Relaxed crystal structures

LiZnGaN2 (P-4m2), relaxed in HSE06:
{"group": "P-4m2", "cell": {"a": 3.281, "c": 4.775}, "sites": [["Zn", "1a", 0, 0, 0], ["Li", "1b", 0.5, 0.5, 0], ["Ga", "1c", 0.5, 0.5, 0.5], ["N", "2g", 0, 0.5, 0.2554]]}

LiZnInN2 (P-4m2), relaxed in HSE06:
{"group": "P-4m2", "cell": {"a": 3.426, "c": 5.084}, "sites": [["Zn", "1a", 0, 0, 0], ["Li", "1b", 0.5, 0.5, 0], ["In", "1c", 0.5, 0.5, 0.5], ["N", "2g", 0, 0.5, 0.2281]]}

Li2Zn3SnN4 (I-42m), relaxed in HSE06:
{"group": "I-42m", "cell": {"a": 4.762, "c": 9.856}, "sites": [["Sn", "2a", 0, 0, 0], ["Zn", "2b", 0, 0, 0.5], ["Zn", "4d", 0, 0.5, 0.25], ["Li", "4e", 0, 0, 0.2627], ["N", "8i", 0.2456, 0.2456, 0.1303]]}

Zn3N2 (R-3c), relaxed in HSE06:
{"group": "R-3c", "cell": {"a": 5.282, "c": 14.071}, "sites": [["Zn", "18e", 0.3044, 0, 0.25], ["N", "12c", 0, 0, 0.358]]}

MgZn2N2 (I-4m2), relaxed in HSE06:
{"group": "I-4m2", "cell": {"a": 3.83, "c": 10.634}, "sites": [["Zn", "2a", 0, 0, 0], ["Mg", "2c", 0, 0.5, 0.25], ["Zn", "2d", 0, 0.5, 0.75], ["N", "4e", 0, 0, 0.1709]]}

LiZnInN2 (I212121), relaxed in HSE06:
{"group": "I2_12_12_1", "cell": {"a": 4.904, "b": 5.085, "c": 9.616}, "sites": [["In", "4c", 0, 0.25, 0.1081], ["Zn", "4c", 0, 0.25, 0.6489], ["Li", "4c", 0, 0.25, 0.3854], ["N", "4a", 0.7657, 0, 0.25], ["N", "4b", 0.25, 0.9657, 0]]}

MgZn5N4 (C2), relaxed in HSE06:
{"group": "C2", "cell": {"a": 9.17, "b": 5.294, "c": 5.584, "beta": 122.82}, "sites": [["Mg", "2a", 0, 0.304, 0], ["Zn", "4c", 0.1549, 0.8513, 0.0069], ["Zn", "2b", 0, 0.2065, 0.5], ["Zn", "4c", 0.349, 0.1676, 0.4955], ["N", "4c", 0.1083, 0.0121, 0.3235], ["N", "4c", 0.6083, 0.013, 0.8211]]}

MgZn2N2 (Pmma), relaxed in HSE06:
{"group": "Pmma", "cell": {"a": 7.251, "b": 3.324, "c": 4.919}, "sites": [["Mg", "2e", 0.25, 0, 0.2277], ["Zn", "4j", 0.0647, 0.5, 0.7509], ["N", "2a", 0, 0, 0], ["N", "2f", 0.25, 0.5, 0.4609]]}

Zn3N2 (C2/m), relaxed in HSE06:
{"group": "C2/m", "cell": {"a": 12.999, "b": 3.28, "c": 6.068, "beta": 104.44}, "sites": [["N", "4i", 0.0856, 0, 0.7871], ["N", "4i", 0.3429, 0, 0.6782], ["Zn", "4i", 0.1446, 0, 0.1105], ["Zn", "4i", 0.4955, 0, 0.2635], ["Zn", "4i", 0.8223, 0, 0.4209]]}

MgZn2N2 (C2/m), relaxed in HSE06:
{"group": "C2/m", "cell": {"a": 13.059, "b": 3.284, "c": 6.138, "beta": 105.14}, "sites": [["N", "4i", 0.0856, 0, 0.7903], ["N", "4i", 0.3425, 0, 0.6744], ["Zn", "4i", 0.1426, 0, 0.1102], ["Zn", "4i", 0.4948, 0, 0.2585], ["Mg", "4i", 0.826, 0, 0.4325]]}

Li4Zn5In2SnN8 (P-42m), relaxed in HSE06:
{"group": "P-42m", "cell": {"a": 4.803, "c": 10.017}, "sites": [["Sn", "1a", 0, 0, 0], ["Zn", "1d", 0.5, 0.5, 0], ["In", "1b", 0.5, 0.5, 0.5], ["In", "1c", 0, 0, 0.5], ["Zn", "4m", 0, 0.5, 0.2436], ["Li", "2g", 0, 0, 0.2523], ["Li", "2h", 0.5, 0.5, 0.2399], ["N", "4n", 0.2462, 0.2462, 0.1274], ["N", "4n", 0.2509, 0.2509, 0.6389]]}

LiZn4GaN4 (C2), relaxed in HSE06:
{"group": "C2", "cell": {"a": 9.674, "b": 5.036, "c": 5.414, "beta": 121.59}, "sites": [["Li", "2a", 0, 0.304, 0], ["Zn", "4c", 0.1319, 0.8352, -0.0238], ["Ga", "2b", 0, 0.2377, 0.5], ["Zn", "4c", 0.3045, 0.1956, 0.421], ["N", "4c", 0.099, 0.0091, 0.3376], ["N", "4c", 0.6383, -0.0269, 0.8273]]}

LiZn4InN4 (C2), relaxed in HSE06:
{"group": "C2", "cell": {"a": 9.868, "b": 5.175, "c": 5.522, "beta": 121.28}, "sites": [["Li", "2a", 0, 0.304, 0], ["Zn", "4c", 0.1339, 0.8239, -0.0065], ["In", "2b", 0, 0.2201, 0.5], ["Zn", "4c", 0.3043, 0.1871, 0.4078], ["N", "4c", 0.1079, -0.0223, 0.3271], ["N", "4c", 0.6437, -0.0231, 0.8502]]}
